Relaxed structures from a DFT study of Nb at the Σ7 (21-30)[0001] symmetric tilt grain boundary in hcp Ru

They can include metastable forms and reference structures, such as a clean host or a free molecule. Learned potentials proposed many of the starting structures, and made any amorphous part.

A periodic cell (NbRu107), relaxed in r2SCAN with the first 16 atoms held:
108
Lattice="4.2623 7.1544 0 -4.2623 7.1544 0 0 0 24.4834" pbc="T T T"
Ru 1.066 2.713 0.559
Ru -1.065 4.311 0.594
Ru 1.066 9.867 0.559
Ru -1.065 11.465 0.594
Ru -3.196 7.284 0.99
Ru 1.066 7.285 0.99
Ru -1.065 8.839 1.774
Ru 3.197 8.84 1.774
Ru 1.066 2.329 22.514
Ru 1.066 9.484 22.514
Ru -1.065 6.449 23.426
Ru 3.197 6.448 23.426
Ru 1.066 4.989 23.677
Ru 1.066 12.144 23.677
Ru -1.065 8.812 23.876
Ru 3.197 8.812 23.876
Ru 1.066 4.815 2.067
Ru 1.066 11.972 2.064
Ru -1.066 6.303 2.336
Ru 3.197 6.303 2.336
Ru 1.066 2.242 3.122
Ru 1.066 9.396 3.125
Ru -1.066 3.79 3.294
Ru -1.064 10.945 3.294
Ru -3.196 6.854 3.825
Ru 1.066 6.856 3.824
Ru -1.064 8.374 4.285
Ru 3.198 8.373 4.285
Ru 1.066 4.303 4.765
Ru 1.066 11.461 4.77
Ru -1.065 5.845 5.023
Ru 3.197 5.845 5.023
Ru -3.197 8.893 5.738
Ru 1.066 8.897 5.734
Ru -1.065 3.274 5.984
Ru -1.065 10.428 5.984
Ru -3.197 6.359 6.506
Ru 1.065 6.354 6.507
Ru -1.062 7.885 6.915
Ru 3.194 7.885 6.915
Ru 1.066 3.823 7.421
Ru 1.066 10.974 7.43
Ru -1.064 5.332 7.674
Ru -1.066 12.486 7.674
Ru -3.196 8.401 8.377
Ru 1.066 8.413 8.393
Ru -1.094 2.792 8.65
Ru -1.036 9.947 8.65
Ru -3.196 5.862 9.101
Ru 1.066 5.884 9.088
Ru -1.071 7.386 9.552
Ru 3.203 7.387 9.552
Nb 1.065 3.246 10.193
Ru 1.067 10.423 10.163
Ru -1.079 4.868 10.281
Ru -1.052 12.022 10.281
Ru -3.196 7.827 11.208
Ru 1.065 7.86 11.151
Ru -1.079 2.139 11.47
Ru -1.052 9.293 11.469
Ru -3.198 5.478 11.65
Ru 1.066 5.527 11.653
Ru -1.055 4.428 12.799
Ru -1.075 11.583 12.799
Ru 1.066 2.839 12.898
Ru 1.066 10.009 12.856
Ru -1.059 7.007 13.25
Ru 3.191 7.007 13.25
Ru -3.196 5.447 14.027
Ru 1.066 5.442 14.031
Ru -1.069 2.329 14.322
Ru -1.06 9.483 14.322
Ru -3.197 7.986 14.593
Ru 1.066 7.998 14.59
Ru -1.067 4.906 15.379
Ru -1.063 12.06 15.379
Ru 1.066 3.354 15.563
Ru 1.066 10.513 15.559
Ru -1.063 7.452 16.081
Ru 3.196 7.452 16.082
Ru -3.196 5.938 16.535
Ru 1.067 5.937 16.536
Ru -1.066 2.852 17.032
Ru -1.064 10.006 17.032
Ru -3.196 8.464 17.286
Ru 1.066 8.464 17.285
Ru -1.065 5.424 17.988
Ru 3.198 5.424 17.988
Ru 1.066 3.89 18.238
Ru 1.066 11.045 18.239
Ru -1.066 7.957 18.767
Ru 3.197 7.957 18.767
Ru -3.196 6.436 19.172
Ru 1.066 6.436 19.171
Ru -1.065 3.361 19.692
Ru -1.066 10.516 19.692
Ru 1.066 1.83 19.917
Ru 1.066 8.984 19.916
Ru -1.065 5.909 20.647
Ru 3.197 5.909 20.647
Ru 1.066 4.382 20.922
Ru 1.066 11.536 20.921
Ru -1.065 8.47 21.352
Ru 3.198 8.47 21.352
Ru -3.196 6.956 21.798
Ru 1.066 6.956 21.799
Ru -1.065 3.9 22.406
Ru -1.064 11.054 22.406

A periodic cell (NbRu107), relaxed in r2SCAN with the first 16 atoms held:
108
Lattice="4.2623 7.1544 0 -4.2623 7.1544 0 0 0 24.4834" pbc="T T T"
Ru 1.066 2.713 0.559
Ru -1.065 4.311 0.594
Ru 1.066 9.867 0.559
Ru -1.065 11.465 0.594
Ru -3.196 7.284 0.99
Ru 1.066 7.285 0.99
Ru -1.065 8.839 1.774
Ru 3.197 8.84 1.774
Ru 1.066 2.329 22.514
Ru 1.066 9.484 22.514
Ru -1.065 6.449 23.426
Ru 3.197 6.448 23.426
Ru 1.066 4.989 23.677
Ru 1.066 12.144 23.677
Ru -1.065 8.812 23.876
Ru 3.197 8.812 23.876
Ru 1.066 4.813 2.067
Ru 1.066 11.967 2.067
Ru -1.066 6.299 2.336
Ru 3.198 6.299 2.336
Ru 1.066 2.233 3.127
Ru 1.066 9.388 3.128
Ru -1.065 3.783 3.3
Ru -1.066 10.937 3.299
Ru -3.196 6.843 3.828
Ru 1.066 6.844 3.823
Ru -1.064 8.359 4.284
Ru 3.197 8.359 4.284
Ru 1.066 4.29 4.773
Ru 1.066 11.444 4.772
Ru -1.063 5.833 5.031
Ru 3.196 5.833 5.031
Ru -3.196 8.874 5.734
Ru 1.066 8.873 5.737
Ru -1.066 3.253 5.983
Ru -1.064 10.408 5.983
Ru -3.197 6.342 6.51
Ru 1.066 6.342 6.518
Ru -1.065 7.863 6.921
Ru 3.198 7.864 6.921
Ru 1.066 3.783 7.436
Ru 1.066 10.939 7.443
Ru -1.066 5.316 7.661
Ru -1.063 12.47 7.661
Ru -3.196 8.393 8.398
Ru 1.066 8.39 8.402
Ru -1.065 2.765 8.672
Ru -1.065 9.919 8.672
Ru -3.196 5.835 9.091
Ru 1.066 5.825 9.091
Ru -1.059 7.347 9.555
Ru 3.191 7.347 9.555
Ru 1.066 3.255 10.15
Ru 1.066 10.402 10.155
Ru -1.073 4.817 10.264
Ru -1.058 11.972 10.264
Ru -3.196 7.904 11.165
Ru 1.066 7.874 11.2
Ru -1.063 2.184 11.429
Ru -1.068 9.338 11.429
Ru -3.196 5.538 11.613
Ru 1.066 5.485 11.595
Ru 1.067 2.89 12.837
Ru -1.139 4.465 12.785
Ru 1.066 10.006 12.836
Ru -0.99 11.62 12.785
Ru -1.151 7.094 13.176
Ru 3.282 7.094 13.176
Ru -3.196 5.502 14.01
Nb 1.066 5.593 14.009
Ru -1.056 2.385 14.317
Ru -1.074 9.539 14.317
Ru -3.197 8.05 14.588
Ru 1.066 8.08 14.582
Ru -1.088 4.918 15.381
Ru -1.043 12.073 15.38
Ru 1.066 3.355 15.558
Ru 1.066 10.54 15.552
Ru -1.061 7.47 16.067
Ru 3.194 7.47 16.067
Ru -3.196 5.966 16.533
Ru 1.067 5.967 16.556
Ru -1.067 2.874 17.024
Ru -1.063 10.028 17.024
Ru -3.196 8.488 17.283
Ru 1.066 8.486 17.277
Ru -1.067 5.442 17.988
Ru 3.199 5.442 17.989
Ru 1.066 3.907 18.232
Ru 1.066 11.066 18.235
Ru -1.064 7.973 18.762
Ru 3.195 7.973 18.762
Ru 1.066 6.45 19.172
Ru -3.196 6.458 19.168
Ru -1.066 3.375 19.689
Ru -1.065 10.529 19.689
Ru 1.067 1.841 19.917
Ru 1.066 9.001 19.914
Ru -1.067 5.917 20.648
Ru 3.199 5.917 20.648
Ru 1.066 4.389 20.924
Ru 1.066 11.542 20.921
Ru -1.065 8.477 21.349
Ru 3.198 8.478 21.348
Ru -3.197 6.963 21.797
Ru 1.066 6.96 21.795
Ru -1.065 3.903 22.405
Ru -1.064 11.057 22.405

A slab (NbRu107, net moment 3.5 μB), relaxed in r2SCAN with the first 16 atoms held:
108
Lattice="4.2623 7.1544 0 -4.2623 7.1544 0 0 0 36.46" pbc="T T F"
Ru 1.067 2.347 16.278
Ru 1.067 9.502 16.278
Ru -1.064 6.462 17.182
Ru 3.198 6.462 17.182
Ru 1.067 4.999 17.436
Ru 1.067 12.153 17.436
Ru -1.064 8.826 17.639
Ru 3.198 8.826 17.639
Ru 1.067 2.718 18.807
Ru -1.064 4.32 18.838
Ru 1.067 9.873 18.807
Ru -1.064 11.473 18.838
Ru -3.195 7.293 19.244
Ru 1.067 7.293 19.244
Ru -1.064 8.841 20.022
Ru 3.198 8.842 20.022
Ru -1.093 4.448 6.485
Ru -1.036 11.602 6.485
Nb 1.067 2.905 6.711
Ru 1.067 10.02 6.75
Ru -1.054 6.931 7.323
Ru 3.187 6.931 7.323
Ru -3.196 5.443 7.59
Ru 1.067 5.448 7.575
Ru -1.048 2.344 8.128
Ru -1.081 9.498 8.128
Ru -3.196 7.965 8.427
Ru 1.067 8.013 8.429
Ru -1.064 4.927 9.019
Ru -1.065 12.081 9.019
Ru 1.067 3.429 9.31
Ru 1.067 10.567 9.293
Ru -1.064 7.468 9.9
Ru 3.197 7.468 9.9
Ru -3.196 5.947 10.233
Ru 1.067 5.946 10.22
Ru -1.06 2.875 10.798
Ru -1.069 10.029 10.798
Ru -3.196 8.491 11.062
Ru 1.067 8.495 11.065
Ru -1.063 5.435 11.727
Ru 3.197 5.435 11.727
Ru 1.067 3.91 12.006
Ru 1.067 11.064 11.986
Ru -1.064 7.979 12.534
Ru 3.197 7.979 12.534
Ru -3.196 6.453 12.911
Ru 1.067 6.458 12.909
Ru -1.068 3.383 13.45
Ru -1.061 10.537 13.45
Ru 1.067 1.852 13.683
Ru 1.067 9.004 13.683
Ru -1.066 5.927 14.389
Ru 3.199 5.927 14.389
Ru 1.067 4.397 14.674
Ru 1.067 11.555 14.682
Ru -1.065 8.485 15.118
Ru 3.199 8.485 15.118
Ru -3.196 6.969 15.554
Ru 1.067 6.968 15.553
Ru -1.063 3.917 16.165
Ru -1.065 11.071 16.165
Ru 1.067 4.815 20.315
Ru 1.067 11.969 20.315
Ru -1.064 6.302 20.596
Ru 3.198 6.302 20.596
Ru 1.067 2.236 21.374
Ru 1.067 9.39 21.374
Ru -1.064 3.785 21.546
Ru -1.064 10.939 21.546
Ru -3.195 6.845 22.091
Ru 1.067 6.845 22.091
Ru -1.064 8.362 22.531
Ru 3.198 8.362 22.531
Ru 1.067 4.296 23.026
Ru 1.067 11.45 23.026
Ru -1.064 5.835 23.305
Ru 3.198 5.835 23.304
Ru -3.195 8.877 23.977
Ru 1.067 8.877 23.977
Ru -1.064 3.266 24.227
Ru -1.064 10.42 24.227
Ru -3.196 6.339 24.779
Ru 1.067 6.339 24.779
Ru -1.064 7.86 25.15
Ru 3.198 7.86 25.15
Ru 1.067 3.784 25.695
Ru 1.067 10.938 25.695
Ru -1.064 5.309 25.961
Ru -1.064 12.463 25.961
Ru -3.195 8.409 26.614
Ru 1.067 8.409 26.614
Ru -1.064 2.785 26.908
Ru -1.064 9.939 26.909
Ru -3.196 5.826 27.437
Ru 1.067 5.826 27.437
Ru -1.064 7.34 27.794
Ru 3.198 7.34 27.794
Ru 1.067 3.287 28.35
Ru 1.067 10.441 28.35
Ru -1.064 4.813 28.643
Ru -1.064 11.967 28.643
Ru -3.195 7.731 29.193
Ru 1.067 7.731 29.193
Ru -1.064 2.219 29.443
Ru -1.064 9.374 29.443
Ru -3.195 5.501 29.959
Ru 1.066 5.501 29.959

A slab (NbRu107, net moment 3.8 μB), relaxed in r2SCAN with the first 16 atoms held:
108
Lattice="4.2623 7.1544 0 -4.2623 7.1544 0 0 0 36.46" pbc="T T F"
Ru 1.067 2.347 16.278
Ru 1.067 9.502 16.278
Ru -1.064 6.462 17.182
Ru 3.198 6.462 17.182
Ru 1.067 4.999 17.436
Ru 1.067 12.153 17.436
Ru -1.064 8.826 17.639
Ru 3.198 8.826 17.639
Ru 1.067 2.718 18.807
Ru -1.064 4.32 18.838
Ru 1.067 9.873 18.807
Ru -1.064 11.473 18.838
Ru -3.195 7.293 19.244
Ru 1.067 7.293 19.244
Ru -1.064 8.841 20.022
Ru 3.198 8.842 20.022
Ru -1.064 4.443 6.503
Ru -1.064 11.597 6.503
Ru 1.067 2.882 6.757
Ru 1.067 10.037 6.757
Ru -1.064 6.93 7.323
Ru 3.198 6.93 7.323
Ru -3.195 5.443 7.581
Ru 1.067 5.443 7.581
Ru -1.064 2.341 8.143
Ru -1.064 9.495 8.143
Ru -3.195 8.003 8.432
Ru 1.067 8.003 8.432
Ru -1.064 4.934 9.028
Ru -1.064 12.088 9.028
Ru 1.067 3.41 9.303
Ru 1.067 10.565 9.303
Ru -1.064 7.469 9.899
Ru 3.198 7.469 9.899
Ru -3.195 5.951 10.221
Ru 1.067 5.951 10.221
Ru -1.064 2.875 10.799
Ru -1.064 10.03 10.799
Ru -3.195 8.494 11.066
Ru 1.067 8.494 11.066
Ru -1.064 5.438 11.723
Ru 3.198 5.438 11.723
Ru 1.067 3.908 11.99
Ru 1.067 11.062 11.99
Ru -1.064 7.978 12.538
Ru 3.198 7.979 12.538
Ru -3.195 6.455 12.91
Ru 1.067 6.455 12.91
Ru -1.064 3.386 13.45
Ru -1.064 10.541 13.45
Ru 1.067 1.853 13.683
Ru 1.067 9.008 13.683
Ru -1.064 5.928 14.391
Ru 3.198 5.928 14.391
Ru 1.067 4.403 14.684
Ru 1.067 11.557 14.684
Ru -1.064 8.488 15.116
Ru 3.198 8.488 15.116
Ru -3.195 6.971 15.552
Ru 1.067 6.971 15.552
Ru -1.064 3.916 16.168
Ru -1.064 11.07 16.168
Ru 1.068 4.813 20.319
Ru 1.066 11.967 20.319
Ru -1.064 6.302 20.595
Ru 3.198 6.301 20.597
Ru 1.066 2.236 21.375
Ru 1.068 9.39 21.375
Ru -1.064 3.783 21.55
Ru -1.064 10.937 21.556
Ru -3.194 6.844 22.089
Ru 1.065 6.844 22.089
Ru -1.064 8.359 22.528
Ru 3.198 8.362 22.528
Ru 1.066 4.296 23.027
Ru 1.067 11.45 23.027
Ru -1.064 5.834 23.304
Ru 3.198 5.837 23.307
Ru -3.195 8.88 23.975
Ru 1.066 8.88 23.975
Ru -1.064 3.267 24.233
Ru -1.064 10.423 24.216
Ru -3.194 6.338 24.784
Ru 1.066 6.338 24.784
Ru 3.198 7.866 25.141
Ru -1.064 7.861 25.153
Ru 1.071 3.782 25.7
Ru 1.063 10.937 25.7
Ru -1.064 5.301 25.958
Ru -1.064 12.46 25.964
Ru -3.193 8.414 26.619
Ru 1.064 8.414 26.619
Ru -1.064 2.777 26.925
Ru -1.064 9.925 26.895
Ru -3.191 5.827 27.434
Ru 1.063 5.827 27.434
Ru -1.064 7.345 27.796
Ru 3.198 7.351 27.756
Ru 1.092 3.277 28.378
Ru 1.042 10.432 28.379
Ru -1.064 4.813 28.658
Ru -1.064 12.013 28.68
Ru -3.247 7.738 29.202
Ru 1.119 7.738 29.202
Ru -1.064 2.234 29.455
Nb -1.064 9.331 29.499
Ru -3.184 5.504 29.963
Ru 1.055 5.505 29.964

A slab (NbRu107, net moment 3.7 μB), relaxed in r2SCAN with the first 16 atoms held:
108
Lattice="4.2623 7.1544 0 -4.2623 7.1544 0 0 0 36.46" pbc="T T F"
Ru 1.067 2.347 16.278
Ru 1.067 9.502 16.278
Ru -1.064 6.462 17.182
Ru 3.198 6.462 17.182
Ru 1.067 4.999 17.436
Ru 1.067 12.153 17.436
Ru -1.064 8.826 17.639
Ru 3.198 8.826 17.639
Ru 1.067 2.718 18.807
Ru -1.064 4.32 18.838
Ru 1.067 9.873 18.807
Ru -1.064 11.473 18.838
Ru -3.195 7.293 19.244
Ru 1.067 7.293 19.244
Ru -1.064 8.841 20.022
Ru 3.198 8.842 20.022
Nb -1.064 11.505 6.44
Ru -1.064 4.453 6.492
Ru 1.031 2.868 6.745
Ru 1.103 10.023 6.745
Ru -1.064 6.936 7.325
Ru 3.198 7.014 7.306
Ru -3.221 5.436 7.566
Ru 1.093 5.436 7.565
Ru -1.064 9.491 8.139
Ru -1.064 2.35 8.174
Ru -3.193 8.004 8.436
Ru 1.065 8.004 8.436
Ru -1.064 4.93 9.013
Ru -1.064 12.072 9.034
Ru 1.068 3.412 9.293
Ru 1.066 10.567 9.293
Ru -1.064 7.457 9.906
Ru 3.198 7.462 9.892
Ru -3.202 5.943 10.217
Ru 1.074 5.943 10.217
Ru -1.064 2.88 10.807
Ru -1.064 10.03 10.793
Ru -3.194 8.49 11.067
Ru 1.066 8.49 11.067
Ru -1.064 5.437 11.714
Ru 3.198 5.439 11.732
Ru 1.066 3.909 11.992
Ru 1.068 11.063 11.992
Ru -1.064 7.977 12.539
Ru 3.198 7.98 12.537
Ru -3.195 6.457 12.906
Ru 1.066 6.457 12.906
Ru -1.064 3.385 13.452
Ru -1.064 10.538 13.453
Ru 1.069 1.852 13.684
Ru 1.065 9.006 13.684
Ru -1.064 5.927 14.387
Ru 3.198 5.926 14.379
Ru 1.065 4.402 14.682
Ru 1.068 11.557 14.682
Ru -1.064 8.486 15.117
Ru 3.198 8.488 15.117
Ru -3.197 6.969 15.549
Ru 1.069 6.969 15.55
Ru -1.064 3.916 16.167
Ru -1.064 11.072 16.166
Ru 1.067 4.814 20.316
Ru 1.067 11.969 20.316
Ru -1.064 6.302 20.596
Ru 3.198 6.302 20.596
Ru 1.067 2.236 21.374
Ru 1.067 9.39 21.374
Ru -1.064 3.785 21.547
Ru -1.064 10.939 21.547
Ru -3.195 6.845 22.091
Ru 1.067 6.845 22.091
Ru -1.064 8.362 22.531
Ru 3.198 8.363 22.531
Ru 1.067 4.296 23.026
Ru 1.067 11.45 23.026
Ru -1.064 5.835 23.304
Ru 3.198 5.835 23.304
Ru -3.195 8.877 23.977
Ru 1.067 8.877 23.977
Ru -1.064 3.266 24.227
Ru -1.064 10.42 24.227
Ru -3.195 6.339 24.78
Ru 1.067 6.339 24.78
Ru -1.064 7.86 25.15
Ru 3.198 7.861 25.15
Ru 1.067 3.784 25.695
Ru 1.067 10.938 25.695
Ru -1.064 5.309 25.962
Ru -1.064 12.464 25.961
Ru -3.195 8.41 26.614
Ru 1.067 8.41 26.614
Ru -1.064 2.785 26.908
Ru -1.064 9.939 26.908
Ru -3.195 5.826 27.438
Ru 1.067 5.826 27.438
Ru -1.064 7.34 27.794
Ru 3.198 7.34 27.794
Ru 1.067 3.287 28.35
Ru 1.067 10.442 28.35
Ru -1.064 4.813 28.643
Ru -1.064 11.968 28.643
Ru -3.195 7.732 29.193
Ru 1.067 7.732 29.193
Ru -1.064 2.22 29.443
Ru -1.064 9.374 29.443
Ru -3.195 5.502 29.959
Ru 1.067 5.501 29.959

A slab (NbRu107, net moment 6.5 μB), relaxed in r2SCAN with the first 16 atoms held:
108
Lattice="4.2623 7.1544 0 -4.2623 7.1544 0 0 0 36.46" pbc="T T F"
Ru 1.067 2.347 16.278
Ru 1.067 9.502 16.278
Ru -1.064 6.462 17.182
Ru 3.198 6.462 17.182
Ru 1.067 4.999 17.436
Ru 1.067 12.153 17.436
Ru -1.064 8.826 17.639
Ru 3.198 8.826 17.639
Ru 1.067 2.718 18.807
Ru -1.064 4.32 18.838
Ru 1.067 9.873 18.807
Ru -1.064 11.473 18.838
Ru -3.195 7.293 19.244
Ru 1.067 7.293 19.244
Ru -1.064 8.841 20.022
Ru 3.198 8.842 20.022
Ru -1.064 4.421 6.489
Ru -1.064 11.53 6.48
Ru 1.07 2.881 6.76
Ru 1.063 10.036 6.76
Nb 3.198 6.999 7.191
Ru -1.064 6.923 7.326
Ru -3.197 5.436 7.579
Ru 1.068 5.436 7.579
Ru -1.064 2.384 8.145
Ru -1.064 9.491 8.142
Ru -3.203 8.005 8.427
Ru 1.075 8.005 8.427
Ru -1.064 4.943 9.043
Ru -1.064 12.1 9.036
Ru 1.074 3.412 9.308
Ru 1.06 10.566 9.308
Ru -1.064 7.454 9.895
Ru 3.198 7.455 9.902
Ru -3.202 5.951 10.212
Ru 1.074 5.951 10.212
Ru -1.064 2.876 10.802
Ru -1.064 10.028 10.801
Ru -3.197 8.491 11.069
Ru 1.069 8.491 11.069
Ru -1.064 5.441 11.72
Ru 3.198 5.44 11.712
Ru 1.068 3.909 11.99
Ru 1.066 11.063 11.99
Ru -1.064 7.982 12.535
Ru 3.198 7.982 12.546
Ru -3.195 6.457 12.911
Ru 1.067 6.457 12.911
Ru -1.064 3.389 13.454
Ru -1.064 10.54 13.451
Ru 1.067 1.855 13.683
Ru 1.067 9.01 13.683
Ru -1.064 5.928 14.392
Ru 3.198 5.928 14.395
Ru 1.068 4.404 14.686
Ru 1.066 11.558 14.686
Ru -1.064 8.49 15.115
Ru 3.198 8.488 15.112
Ru -3.193 6.971 15.55
Ru 1.065 6.971 15.551
Ru -1.064 3.916 16.166
Ru -1.064 11.07 16.167
Ru 1.067 4.814 20.317
Ru 1.067 11.969 20.317
Ru -1.064 6.302 20.596
Ru 3.198 6.302 20.596
Ru 1.067 2.236 21.374
Ru 1.067 9.39 21.374
Ru -1.064 3.785 21.547
Ru -1.064 10.939 21.547
Ru -3.195 6.845 22.092
Ru 1.067 6.845 22.091
Ru -1.064 8.362 22.531
Ru 3.198 8.362 22.531
Ru 1.067 4.296 23.027
Ru 1.067 11.45 23.027
Ru -1.064 5.835 23.305
Ru 3.198 5.835 23.305
Ru -3.196 8.877 23.977
Ru 1.067 8.877 23.977
Ru -1.064 3.266 24.227
Ru -1.064 10.42 24.228
Ru -3.195 6.338 24.78
Ru 1.067 6.338 24.78
Ru -1.064 7.86 25.15
Ru 3.198 7.86 25.151
Ru 1.067 3.783 25.695
Ru 1.067 10.938 25.695
Ru -1.064 5.309 25.962
Ru -1.064 12.463 25.962
Ru -3.195 8.409 26.614
Ru 1.067 8.409 26.614
Ru -1.064 2.785 26.909
Ru -1.064 9.939 26.909
Ru -3.195 5.826 27.438
Ru 1.067 5.826 27.438
Ru -1.064 7.34 27.795
Ru 3.198 7.34 27.795
Ru 1.067 3.287 28.351
Ru 1.067 10.441 28.351
Ru -1.064 4.813 28.643
Ru -1.064 11.967 28.643
Ru -3.195 7.732 29.194
Ru 1.067 7.732 29.194
Ru -1.064 2.22 29.444
Ru -1.064 9.374 29.444
Ru -3.195 5.501 29.959
Ru 1.067 5.501 29.959
